Relaxed point defects in CuAlO2 (P63/mmc)

Each is one defect in a periodic cell, named by the atoms that it adds and removes. Nearby atoms may have rearranged, and its site needn't be the most stable one. Unless it was free, the lattice is the bulk crystal's, which may come from another functional.

One O vacancy (Al36Cu36O71, charge +1, atomic moments summing to 0.7 μB), loosely relaxed in r2SCAN:
143
Lattice="8.5348 0 0 4.2674 7.3914 0 0 0 22.5903" pbc="T T T"
Cu 8.534 0.031 0.035
Cu 7.139 2.446 0.035
Cu 9.934 2.449 0.034
Cu 4.268 2.467 0.006
Cu 2.849 4.926 0.007
Cu 5.688 4.926 0.008
O 8.535 4.945 1.849
O 7.128 7.381 1.849
O 9.942 7.381 1.849
O 8.535 0.054 1.943
O 7.16 2.435 1.942
O 9.912 2.436 1.94
O 4.268 2.463 1.875
O 2.846 4.926 1.876
O 5.689 4.926 1.878
Al 1.486 0.784 2.812
Al 4.267 0.814 2.82
Al 7.049 0.783 2.813
Al 2.851 3.286 2.844
Al 5.685 3.286 2.846
Al 8.535 3.357 2.811
Al 4.267 5.742 2.846
Al 7.116 5.75 2.823
Al 9.953 5.75 2.821
O 2.849 1.636 3.788
O 5.684 1.635 3.789
O 4.267 4.105 3.807
O 7.116 4.111 3.788
O 9.955 4.111 3.787
O 5.697 6.569 3.789
O 8.535 6.569 3.786
O 11.372 6.567 3.789
Cu 8.534 1.64 5.438
Cu 2.789 1.646 5.648
Cu 5.749 1.633 5.649
Cu 7.144 4.053 5.648
Cu 9.935 4.054 5.648
Cu 5.663 6.624 5.648
Cu 8.539 6.573 5.648
Cu 11.401 6.626 5.648
Cu 4.264 4.102 5.667
O 2.843 1.644 7.498
O 5.691 1.644 7.498
O 8.534 1.642 7.462
O 4.267 4.105 7.509
O 7.111 4.103 7.496
O 9.958 4.103 7.497
O 5.687 6.569 7.497
O 8.534 6.569 7.496
O 11.382 6.57 7.498
Al 1.411 0.828 8.453
Al 4.268 0.821 8.47
Al 7.124 0.828 8.454
Al 2.842 3.283 8.477
Al 5.692 3.283 8.476
Al 8.535 3.271 8.453
Al 7.112 5.748 8.47
Al 9.958 5.748 8.47
Al 4.267 5.751 8.476
O 0.001 0.002 9.42
O 2.843 0.001 9.416
O 5.693 0.001 9.417
O 4.268 2.463 9.424
O 7.115 2.463 9.421
O 9.955 2.462 9.421
O 2.845 4.928 9.425
O 5.691 4.928 9.424
O 8.535 4.924 9.416
Cu 2.843 0.001 11.283
Cu 5.692 0.001 11.283
Cu 8.535 0.003 11.287
Cu 4.267 2.462 11.291
Cu 7.115 2.463 11.287
Cu 9.955 2.462 11.288
Cu 5.692 4.928 11.291
Cu 8.535 4.926 11.283
Cu 11.378 4.928 11.291
O 2.844 0 13.147
O 5.69 0 13.148
O 8.534 4.927 13.148
O 0 0 13.151
O 1.422 2.463 13.152
O 4.267 2.464 13.153
O 7.112 2.463 13.151
O 2.845 4.927 13.153
O 5.689 4.927 13.153
Al 2.844 1.641 14.116
Al 5.69 1.641 14.116
Al 8.535 1.642 14.117
Al 4.268 4.106 14.118
Al 7.113 4.106 14.116
Al 9.956 4.106 14.116
Al 5.69 6.571 14.116
Al 8.535 6.57 14.112
Al 11.379 6.571 14.116
O 1.423 0.822 15.082
O 4.268 0.821 15.078
O 7.113 0.822 15.083
O 2.845 3.285 15.081
O 5.691 3.285 15.08
O 8.535 3.285 15.082
O 4.268 5.75 15.08
O 7.114 5.749 15.078
O 9.957 5.749 15.078
Cu 1.419 0.822 16.947
Cu 4.266 0.822 16.94
Cu 7.114 0.822 16.947
Cu 2.843 3.284 16.944
Cu 5.69 3.284 16.944
Cu 8.534 3.282 16.947
Cu 4.267 5.749 16.944
Cu 7.11 5.747 16.94
Cu 9.958 5.747 16.94
O 1.419 0.823 18.817
O 4.268 0.825 18.808
O 7.116 0.823 18.817
O 2.845 3.285 18.813
O 5.69 3.285 18.813
O 8.535 3.281 18.817
O 4.268 5.749 18.812
O 7.109 5.747 18.808
O 9.961 5.747 18.807
Al 2.844 1.645 19.767
Al 5.691 1.645 19.767
Al 8.535 1.642 19.779
Al 4.267 4.107 19.768
Al 7.111 4.104 19.767
Al 9.959 4.104 19.767
Al 5.687 6.569 19.767
Al 8.535 6.569 19.751
Al 11.383 6.569 19.767
O 4.267 2.463 20.74
O 2.845 4.927 20.741
O 5.69 4.927 20.742
O 8.535 4.929 20.726
O 7.114 7.39 20.725
O 9.956 7.39 20.725
O 1.423 2.464 20.755
O 7.111 2.464 20.756
O 4.267 7.39 20.756
Cu 5.69 -0.001 22.572
Cu 8.535 4.928 22.573
Cu 7.113 7.39 22.573

One interstitial Cu atom (Al36Cu37O72, charge +1), relaxed in r2SCAN:
145
Lattice="8.5348 0 0 4.2674 7.3914 0 0 0 22.5903" pbc="T T T"
O 7.114 2.468 1.849
O 5.696 4.924 1.849
O 8.534 4.925 1.847
O 11.373 4.923 1.849
O 9.95 7.386 1.849
O 4.267 2.463 1.862
O 9.956 2.469 1.85
O 4.267 7.39 1.887
O 7.118 7.386 1.85
Al 1.448 0.835 2.77
Al 4.267 0.821 2.813
Al 7.085 0.834 2.77
Al 2.846 3.283 2.813
Al 5.688 3.282 2.811
Al 8.534 3.294 2.791
Al 4.266 5.717 2.769
Al 7.122 5.741 2.791
Al 9.946 5.741 2.789
O 2.84 1.638 3.782
O 5.694 1.638 3.781
O 8.535 1.667 3.791
O 4.267 4.111 3.78
O 7.111 4.104 3.783
O 9.955 4.105 3.786
O 5.713 6.555 3.789
O 8.533 6.566 3.786
O 11.352 6.554 3.786
Cu 4.268 7.39 5.081
Cu 2.84 1.64 5.646
Cu 5.709 1.638 5.645
Cu 4.273 4.128 5.644
Cu 8.545 2.101 5.708
Cu 7.089 4.092 5.652
Cu 9.968 4.103 5.655
Cu 10.985 6.345 5.703
Cu 6.095 6.351 5.707
Cu 8.538 6.575 5.656
O 2.847 1.643 7.501
O 5.694 1.642 7.5
O 8.539 1.671 7.527
O 4.27 4.11 7.5
O 7.115 4.108 7.512
O 9.956 4.109 7.514
O 5.718 6.559 7.527
O 8.537 6.567 7.514
O 11.356 6.557 7.523
Al 1.43 0.826 8.483
Al 4.27 0.826 8.488
Al 7.11 0.825 8.481
Al 2.85 3.285 8.488
Al 5.69 3.285 8.488
Al 8.537 3.288 8.521
Al 4.27 5.745 8.481
Al 7.116 5.749 8.521
Al 9.958 5.749 8.521
O 0.002 0.001 9.412
O 2.853 0.008 9.442
O 5.687 0.007 9.441
O 1.433 2.467 9.442
O 4.271 2.466 9.427
O 7.107 2.466 9.442
O 2.85 4.922 9.441
O 5.689 4.922 9.442
O 8.536 4.928 9.452
Cu 0.001 0 11.29
Cu 2.848 0.007 11.312
Cu 5.689 0.007 11.311
Cu 1.43 2.463 11.312
Cu 4.268 2.464 11.302
Cu 7.107 2.462 11.312
Cu 2.85 4.924 11.312
Cu 5.686 4.924 11.312
Cu 8.535 4.928 11.323
O 0 0 13.15
O 2.846 0 13.163
O 5.69 0 13.163
O 1.423 2.464 13.163
O 4.268 2.464 13.158
O 7.113 2.464 13.163
O 2.845 4.927 13.163
O 5.69 4.927 13.163
O 8.535 4.927 13.17
Al 2.846 1.643 14.126
Al 5.69 1.643 14.125
Al 8.535 1.641 14.123
Al 4.268 4.106 14.125
Al 7.112 4.106 14.129
Al 9.959 4.106 14.129
Al 5.689 6.571 14.123
Al 8.535 6.571 14.129
Al 11.382 6.571 14.123
O 1.422 0.821 15.079
O 4.268 0.823 15.081
O 7.114 0.821 15.079
O 2.847 3.285 15.081
O 5.69 3.285 15.081
O 8.535 3.283 15.081
O 4.268 5.75 15.078
O 7.112 5.75 15.08
O 9.96 5.75 15.08
Cu 1.421 0.82 16.938
Cu 4.268 0.822 16.938
Cu 7.115 0.82 16.938
Cu 2.847 3.284 16.938
Cu 5.689 3.284 16.938
Cu 8.535 3.282 16.938
Cu 7.111 5.749 16.937
Cu 9.96 5.749 16.937
Cu 4.268 5.75 16.937
O 1.422 0.82 18.802
O 4.268 0.821 18.801
O 7.114 0.82 18.802
O 2.846 3.284 18.801
O 5.69 3.284 18.801
O 8.535 3.283 18.8
O 4.268 5.75 18.802
O 7.112 5.749 18.799
O 9.959 5.749 18.799
Al 2.845 1.642 19.749
Al 5.69 1.642 19.749
Al 4.268 4.105 19.749
Al 7.113 4.106 19.746
Al 9.957 4.106 19.746
Al 8.535 6.569 19.746
Al 8.535 1.64 19.751
Al 5.689 6.57 19.751
Al 11.381 6.569 19.751
O 1.423 2.463 20.718
O 4.268 2.463 20.722
O 7.112 2.463 20.718
O 2.845 4.926 20.718
O 5.69 4.926 20.718
O 8.535 4.926 20.716
O 4.268 7.39 20.73
O 7.113 7.39 20.718
O 9.957 7.39 20.718
Cu 0 0 22.586
Cu 1.424 2.466 22.565
Cu 4.267 2.463 22.575
Cu 7.112 2.466 22.565
Cu 2.842 4.923 22.565
Cu 5.692 4.924 22.565
Cu 8.535 4.926 22.562
Cu 7.116 7.39 22.565
Cu 9.953 7.39 22.565

O in place of one Cu atom (Al36Cu35O73, charge +1), loosely relaxed in r2SCAN:
144
Lattice="8.5348 0 0 4.2674 7.3914 0 0 0 22.5903" pbc="T T T"
Cu 5.74 0.01 -0.001
Cu 7.127 2.437 0
Cu 9.92 2.424 0
Cu 8.535 4.929 0.004
Cu 2.874 4.96 -0.001
Cu 5.669 4.955 -0.001
Cu 7.047 7.384 0
O 0.008 0.007 0.054
O 2.842 0 1.858
O 5.69 0.001 1.856
O 8.535 0.002 1.887
O 4.264 2.464 1.852
O 7.112 2.467 1.857
O 9.954 2.466 1.858
O 5.691 4.93 1.856
O 8.535 4.93 1.861
O 11.378 4.93 1.855
Al 1.415 0.82 2.808
Al 4.266 0.822 2.816
Al 7.116 0.821 2.805
Al 2.843 3.287 2.816
Al 5.688 3.287 2.815
Al 8.533 3.285 2.821
Al 4.267 5.755 2.804
Al 7.11 5.751 2.821
Al 9.958 5.751 2.82
O 2.841 1.643 3.779
O 5.689 1.643 3.777
O 8.532 1.649 3.788
O 4.265 4.108 3.778
O 7.11 4.107 3.784
O 9.956 4.107 3.783
O 5.692 6.568 3.787
O 8.533 6.572 3.782
O 11.374 6.569 3.786
Cu 2.846 1.644 5.638
Cu 5.692 1.645 5.637
Cu 8.537 1.644 5.644
Cu 4.27 4.109 5.637
Cu 7.113 4.108 5.642
Cu 9.959 4.109 5.642
Cu 5.691 6.573 5.644
Cu 8.537 6.573 5.642
Cu 11.379 6.571 5.641
O 2.844 1.642 7.502
O 5.689 1.643 7.502
O 8.533 1.643 7.505
O 4.266 4.107 7.502
O 7.112 4.107 7.504
O 9.955 4.107 7.505
O 5.689 6.57 7.506
O 8.534 6.57 7.504
O 11.378 6.57 7.504
Al 1.422 0.822 8.469
Al 4.268 0.822 8.467
Al 7.112 0.822 8.469
Al 2.844 3.286 8.467
Al 5.69 3.285 8.467
Al 8.535 3.285 8.47
Al 4.266 5.749 8.468
Al 7.112 5.749 8.47
Al 9.957 5.749 8.47
O 0 0.001 9.433
O 2.845 0.002 9.432
O 5.69 0.002 9.433
O 1.424 2.465 9.433
O 4.267 2.465 9.43
O 7.112 2.465 9.433
O 2.846 4.928 9.432
O 5.69 4.928 9.432
O 8.535 4.928 9.434
Cu -0.001 0 11.296
Cu 2.845 0 11.296
Cu 5.689 0 11.296
Cu 1.422 2.464 11.296
Cu 4.267 2.464 11.294
Cu 7.112 2.465 11.296
Cu 5.69 4.928 11.295
Cu 8.535 4.928 11.298
Cu 11.379 4.928 11.296
O 2.844 -0.001 13.159
O 5.688 -0.001 13.159
O 8.534 0 13.159
O 4.266 2.464 13.157
O 7.111 2.465 13.159
O 9.956 2.465 13.159
O 5.689 4.927 13.158
O 8.533 4.928 13.161
O 11.378 4.927 13.159
Al 2.845 1.643 14.122
Al 5.689 1.643 14.122
Al 8.534 1.644 14.123
Al 4.267 4.107 14.122
Al 7.112 4.108 14.125
Al 9.956 4.107 14.125
Al 5.69 6.57 14.123
Al 8.534 6.57 14.125
Al 11.378 6.57 14.122
O 1.422 0.822 15.085
O 4.267 0.822 15.087
O 7.112 0.822 15.085
O 2.845 3.286 15.086
O 5.689 3.286 15.087
O 8.535 3.286 15.091
O 4.267 5.75 15.085
O 7.112 5.75 15.091
O 9.957 5.75 15.092
Cu 1.423 0.824 16.946
Cu 4.263 0.82 16.949
Cu 7.108 0.821 16.946
Cu 2.841 3.286 16.949
Cu 5.687 3.286 16.949
Cu 4.263 5.748 16.946
Cu 8.53 3.283 16.956
Cu 7.107 5.749 16.957
Cu 9.956 5.75 16.957
O 1.43 0.828 18.798
O 4.266 0.822 18.807
O 7.103 0.828 18.799
O 2.843 3.287 18.806
O 5.689 3.287 18.806
O 8.533 3.285 18.814
O 4.266 5.742 18.799
O 7.109 5.752 18.815
O 9.959 5.753 18.814
Al 2.841 1.643 19.768
Al 5.69 1.643 19.767
Al 8.533 1.63 19.79
Al 4.265 4.11 19.768
Al 7.11 4.107 19.775
Al 9.957 4.107 19.774
Al 5.675 6.578 19.789
Al 8.533 6.573 19.775
Al 11.392 6.579 19.789
O 2.842 0.002 20.734
O 5.688 0.004 20.734
O 8.535 0.003 20.699
O 4.264 2.464 20.728
O 7.107 2.465 20.735
O 9.956 2.465 20.735
O 2.845 4.927 20.735
O 5.686 4.926 20.734
O 8.535 4.93 20.738
Cu 4.264 2.464 22.584

O in place of one Cu atom (Al36Cu35O73, charge -1), loosely relaxed in r2SCAN:
144
Lattice="8.5348 0 0 4.2674 7.3914 0 0 0 22.5903" pbc="T T T"
Cu 5.798 0.001 0
Cu 7.133 2.431 0.002
Cu 4.264 2.461 0.001
Cu 9.942 2.461 0.005
Cu 5.683 4.938 0.006
Cu 8.538 4.931 0.01
Cu 11.409 4.982 -0.001
Cu 7.112 7.385 0.008
O 1.428 2.466 1.872
O 4.275 2.463 1.867
O 7.124 2.465 1.872
O 2.852 4.93 1.873
O 5.701 4.929 1.872
O 8.545 4.929 1.879
O 7.122 7.388 1.874
O 9.97 7.389 1.876
O 0.004 0 1.967
Al 1.403 0.806 2.807
Al 4.277 0.817 2.816
Al 7.146 0.805 2.815
Al 2.851 3.287 2.816
Al 5.701 3.286 2.815
Al 8.543 3.282 2.827
Al 4.274 5.779 2.811
Al 7.118 5.751 2.828
Al 9.97 5.752 2.827
O 2.851 1.641 3.785
O 5.699 1.643 3.788
O 8.543 1.675 3.827
O 4.276 4.107 3.786
O 7.121 4.106 3.795
O 9.965 4.106 3.796
O 5.726 6.553 3.825
O 8.543 6.569 3.797
O 11.36 6.552 3.83
Cu 2.848 1.641 5.636
Cu 5.696 1.644 5.638
Cu 4.274 4.107 5.637
Cu 7.117 4.107 5.647
Cu 9.963 4.106 5.647
Cu 8.54 6.571 5.648
Cu 8.541 1.661 5.666
Cu 5.71 6.562 5.664
Cu 11.371 6.56 5.668
O 2.845 1.642 7.512
O 5.692 1.642 7.514
O 8.536 1.642 7.53
O 4.268 4.107 7.513
O 7.114 4.107 7.519
O 9.958 4.106 7.519
O 5.691 6.57 7.529
O 8.536 6.569 7.52
O 11.381 6.57 7.531
Al 1.426 0.823 8.473
Al 4.268 0.822 8.464
Al 7.112 0.823 8.473
Al 2.847 3.284 8.464
Al 5.69 3.285 8.464
Al 8.536 3.286 8.472
Al 4.269 5.746 8.473
Al 7.114 5.748 8.472
Al 9.957 5.748 8.472
O 0.002 0 9.439
O 2.849 0.001 9.438
O 5.688 0.001 9.437
O 1.426 2.466 9.438
O 4.268 2.464 9.433
O 7.111 2.466 9.438
O 2.846 4.925 9.437
O 5.692 4.925 9.438
O 8.536 4.928 9.439
Cu 0.001 0 11.293
Cu 2.845 0.001 11.292
Cu 5.687 0.001 11.291
Cu 1.424 2.464 11.292
Cu 4.266 2.464 11.289
Cu 7.11 2.465 11.292
Cu 2.845 4.925 11.291
Cu 5.689 4.926 11.293
Cu 8.534 4.928 11.293
O 2.842 0 13.153
O 5.686 0 13.151
O 8.533 0 13.152
O 4.264 2.464 13.152
O 7.11 2.464 13.152
O 9.955 2.463 13.153
O 5.687 4.928 13.153
O 8.531 4.927 13.153
O 11.377 4.927 13.151
Al 2.842 1.643 14.117
Al 5.686 1.643 14.114
Al 8.533 1.642 14.114
Al 4.265 4.106 14.115
Al 7.109 4.106 14.115
Al 9.956 4.105 14.113
Al 5.687 6.571 14.116
Al 8.532 6.571 14.114
Al 11.377 6.57 14.111
O 1.42 0.822 15.073
O 4.265 0.822 15.072
O 7.109 0.822 15.066
O 2.842 3.285 15.072
O 5.687 3.285 15.072
O 8.532 3.285 15.068
O 4.264 5.749 15.068
O 7.11 5.749 15.07
O 9.954 5.749 15.065
Cu 1.409 0.818 16.94
Cu 4.253 0.821 16.939
Cu 7.1 0.825 16.927
Cu 2.834 3.283 16.939
Cu 5.678 3.286 16.94
Cu 8.524 3.29 16.932
Cu 4.26 5.748 16.932
Cu 7.103 5.747 16.936
Cu 9.939 5.743 16.927
O 1.396 0.816 18.796
O 4.245 0.822 18.792
O 7.098 0.825 18.777
O 2.826 3.283 18.793
O 5.672 3.288 18.794
O 8.517 3.295 18.786
O 7.1 5.746 18.791
O 9.93 5.744 18.778
O 4.253 5.755 18.784
Al 11.336 6.558 19.736
Al 2.824 1.642 19.775
Al 5.673 1.642 19.769
Al 8.513 1.67 19.752
Al 4.249 4.109 19.772
Al 7.094 4.107 19.777
Al 9.941 4.107 19.774
Al 5.692 6.557 19.761
Al 8.518 6.573 19.776
O 4.25 2.464 20.713
O 7.098 2.462 20.708
O 9.934 2.462 20.711
O 5.671 4.933 20.715
O 8.52 4.93 20.718
O 11.363 4.934 20.701
O 7.09 7.39 20.714
O 9.947 7.391 20.697
O 12.765 7.39 20.657
O 12.673 7.377 22.186

O in place of one Cu atom (Al36Cu35O73, charge -3), loosely relaxed in r2SCAN:
144
Lattice="8.5348 0 0 4.2674 7.3914 0 0 0 22.5903" pbc="T T T"
Cu 5.892 0.007 -0.001
O 0.073 0.054 0.001
Cu 7.18 2.345 0
Cu 9.84 2.286 0
Cu 8.536 4.931 0.015
Cu 5.618 5.046 -0.001
Cu 2.938 5.076 0
Cu 6.881 7.385 0
O 5.706 0 1.884
O 4.264 2.463 1.854
O 7.118 2.456 1.883
O 9.944 2.454 1.888
O 5.684 4.94 1.88
O 8.535 4.931 1.875
O 11.385 4.944 1.884
O 7.095 7.389 1.888
O 8.532 0.001 2.123
Al 4.264 0.815 2.789
Al 2.836 3.289 2.791
Al 5.692 3.289 2.792
Al 8.533 3.285 2.817
Al 7.109 5.752 2.817
Al 9.958 5.752 2.817
Al 1.408 0.814 2.855
Al 7.123 0.816 2.853
Al 4.266 5.765 2.852
O 2.852 1.649 3.786
O 5.676 1.651 3.782
O 4.265 4.094 3.783
O 7.109 4.108 3.783
O 9.956 4.108 3.783
O 8.533 6.573 3.783
O 8.529 1.704 3.859
O 5.737 6.538 3.861
O 11.328 6.542 3.859
Cu 2.855 1.651 5.632
Cu 5.679 1.653 5.63
Cu 4.268 4.095 5.63
Cu 7.114 4.109 5.632
Cu 9.952 4.111 5.633
Cu 8.535 6.566 5.633
Cu 8.529 1.692 5.68
Cu 5.724 6.543 5.681
Cu 11.338 6.548 5.68
O 2.842 1.641 7.505
O 5.692 1.642 7.505
O 8.533 1.643 7.531
O 4.267 4.11 7.505
O 7.114 4.108 7.51
O 9.954 4.109 7.51
O 5.689 6.57 7.532
O 8.534 6.568 7.51
O 11.379 6.571 7.531
Al 1.422 0.823 8.474
Al 4.267 0.822 8.457
Al 7.111 0.822 8.474
Al 2.844 3.286 8.457
Al 5.689 3.285 8.457
Al 8.534 3.286 8.47
Al 4.266 5.749 8.474
Al 7.113 5.749 8.47
Al 9.956 5.749 8.47
O 0 0.001 9.43
O 2.849 0.004 9.423
O 5.684 0.004 9.424
O 1.427 2.468 9.423
O 4.267 2.465 9.413
O 7.107 2.468 9.425
O 2.845 4.922 9.424
O 5.69 4.922 9.424
O 8.534 4.928 9.429
Cu 0 0.001 11.298
Cu 2.845 0.002 11.297
Cu 1.424 2.463 11.297
Cu 4.264 2.461 11.286
Cu 7.113 2.461 11.297
Cu 5.689 4.931 11.297
Cu 8.537 4.93 11.307
Cu 11.378 4.929 11.298
Cu 9.956 7.39 11.298
O 8.534 0 13.164
O 4.267 2.464 13.163
O 7.111 2.471 13.168
O 9.957 2.471 13.17
O 5.694 4.924 13.167
O 8.534 4.927 13.179
O 11.374 4.924 13.169
O 7.117 7.388 13.169
O 9.951 7.389 13.17
Al 2.846 1.644 14.123
Al 5.688 1.644 14.123
Al 8.535 1.645 14.119
Al 4.267 4.105 14.123
Al 7.112 4.107 14.136
Al 9.956 4.107 14.136
Al 5.691 6.569 14.118
Al 8.534 6.57 14.136
Al 11.378 6.569 14.119
O 1.421 0.821 15.059
O 4.267 0.824 15.082
O 7.113 0.822 15.059
O 2.846 3.284 15.081
O 5.688 3.284 15.082
O 8.534 3.283 15.087
O 4.267 5.75 15.06
O 7.109 5.751 15.087
O 9.959 5.751 15.088
Cu 1.459 0.846 16.909
Cu 7.073 0.85 16.91
Cu 4.27 5.701 16.911
Cu 4.266 0.827 16.959
Cu 2.848 3.284 16.959
Cu 5.685 3.285 16.96
Cu 8.531 3.299 16.962
Cu 7.119 5.74 16.962
Cu 9.944 5.742 16.962
O 1.471 0.853 18.73
O 7.061 0.855 18.73
O 4.268 5.691 18.733
O 4.266 0.822 18.808
O 2.843 3.287 18.808
O 5.687 3.287 18.809
O 8.532 3.299 18.808
O 7.122 5.741 18.809
O 9.946 5.744 18.809
Al 8.533 1.628 19.738
Al 5.676 6.58 19.737
Al 11.391 6.579 19.736
Al 2.838 1.642 19.773
Al 5.69 1.642 19.772
Al 4.264 4.109 19.773
Al 7.105 4.104 19.798
Al 9.962 4.103 19.8
Al 8.533 6.58 19.801
O 8.532 0.002 20.469
O 2.827 0.002 20.702
O 5.706 0.005 20.705
O 4.263 2.463 20.716
O 7.113 2.453 20.709
O 9.948 2.451 20.705
O 2.854 4.941 20.707
O 5.679 4.938 20.708
O 8.535 4.93 20.736
Cu 4.261 2.46 22.575

O in place of one Cu atom (Al36Cu35O73, charge -2, atomic moments summing to 0.9 μB), loosely relaxed in r2SCAN:
144
Lattice="8.5348 0 0 4.2674 7.3914 0 0 0 22.5903" pbc="T T T"
O 0.917 0.533 0.03
Cu 4.234 2.445 -0.001
Cu 7.122 2.469 0.002
Cu 11.303 4.821 0.003
Cu 5.696 4.935 0.001
Cu 8.537 4.931 0.007
Cu 9.822 7.382 0.003
O 4.257 2.46 1.883
O 7.109 2.464 1.883
O 9.954 2.496 1.936
O 5.686 4.928 1.882
O 8.53 4.928 1.899
O 11.368 4.925 1.892
O 7.135 7.377 1.936
O 9.946 7.387 1.892
O 12.78 7.382 2.034
Al 1.397 0.809 2.804
Al 4.259 0.813 2.837
Al 7.124 0.807 2.825
Al 2.832 3.287 2.837
Al 5.685 3.285 2.81
Al 8.534 3.284 2.841
Al 9.953 5.749 2.838
Al 4.259 5.77 2.824
Al 7.108 5.753 2.841
O 2.844 1.645 3.824
O 5.685 1.644 3.803
O 4.263 4.106 3.803
O 7.102 4.103 3.809
O 9.95 4.121 3.835
O 8.541 6.561 3.836
O 8.517 1.682 3.852
O 5.713 6.54 3.851
O 11.335 6.547 3.852
Cu 5.687 1.645 5.65
Cu 4.266 4.106 5.649
Cu 2.839 1.641 5.661
Cu 8.528 1.662 5.676
Cu 7.107 4.105 5.655
Cu 9.951 4.119 5.671
Cu 5.702 6.558 5.676
Cu 8.54 6.562 5.672
Cu 11.354 6.558 5.677
O 2.842 1.642 7.534
O 5.689 1.641 7.528
O 8.534 1.642 7.542
O 4.265 4.107 7.528
O 7.112 4.107 7.532
O 9.955 4.107 7.541
O 5.688 6.57 7.542
O 8.534 6.569 7.541
O 11.377 6.569 7.543
Al 1.422 0.822 8.48
Al 4.267 0.822 8.475
Al 7.11 0.822 8.478
Al 2.844 3.285 8.475
Al 5.688 3.285 8.47
Al 8.533 3.286 8.48
Al 4.266 5.747 8.478
Al 7.111 5.748 8.48
Al 9.956 5.748 8.484
O 2.845 0.001 9.445
O 5.688 0.002 9.446
O 8.533 0 9.445
O 1.423 2.464 9.445
O 4.267 2.464 9.439
O 7.109 2.465 9.443
O 2.846 4.926 9.446
O 5.688 4.925 9.443
O 8.532 4.927 9.449
Cu -0.001 0 11.294
Cu 2.846 0 11.295
Cu 5.688 0.001 11.297
Cu 1.423 2.465 11.295
Cu 4.268 2.464 11.291
Cu 7.11 2.466 11.295
Cu 2.844 4.926 11.297
Cu 5.69 4.925 11.295
Cu 8.533 4.927 11.302
O 4.267 2.464 13.144
O 7.11 2.465 13.147
O 9.955 2.465 13.146
O 5.689 4.925 13.146
O 11.376 4.927 13.147
O 7.112 7.389 13.146
O 9.954 7.39 13.147
O 12.8 7.39 13.143
O 8.532 4.927 13.153
Al 2.843 1.642 14.111
Al 5.688 1.643 14.114
Al 8.533 1.642 14.111
Al 4.266 4.105 14.113
Al 7.109 4.105 14.119
Al 9.955 4.106 14.118
Al 5.688 6.569 14.111
Al 8.533 6.57 14.118
Al 11.378 6.569 14.113
O 1.42 0.821 15.047
O 7.111 0.821 15.049
O 4.266 5.749 15.049
O 4.265 0.822 15.054
O 2.844 3.284 15.054
O 5.687 3.284 15.061
O 8.533 3.283 15.058
O 7.109 5.749 15.058
O 9.956 5.749 15.06
Cu 1.433 0.83 16.911
Cu 4.267 0.826 16.925
Cu 7.08 0.832 16.915
Cu 2.848 3.285 16.926
Cu 5.681 3.281 16.942
Cu 8.518 3.282 16.932
Cu 4.26 5.717 16.915
Cu 7.099 5.738 16.932
Cu 9.951 5.747 16.935
O 1.445 0.837 18.733
O 7.057 0.842 18.74
O 4.255 5.694 18.74
O 4.266 0.826 18.765
O 2.846 3.286 18.766
O 5.679 3.281 18.79
O 8.512 3.284 18.772
O 7.098 5.733 18.772
O 9.946 5.745 18.78
Al 2.831 1.637 19.748
Al 5.68 1.636 19.763
Al 8.525 1.614 19.764
Al 4.255 4.104 19.763
Al 7.099 4.101 19.768
Al 9.947 4.099 19.758
Al 5.658 6.579 19.763
Al 8.52 6.568 19.758
Al 11.383 6.575 19.765
O 12.777 7.378 20.54
O 4.252 2.456 20.705
O 7.099 2.457 20.71
O 9.952 2.482 20.658
O 5.676 4.922 20.71
O 8.522 4.923 20.703
O 11.366 4.918 20.703
O 7.122 7.381 20.658
O 9.939 7.387 20.703
Cu 9.885 2.421 22.587
Cu 7.035 7.356 22.586
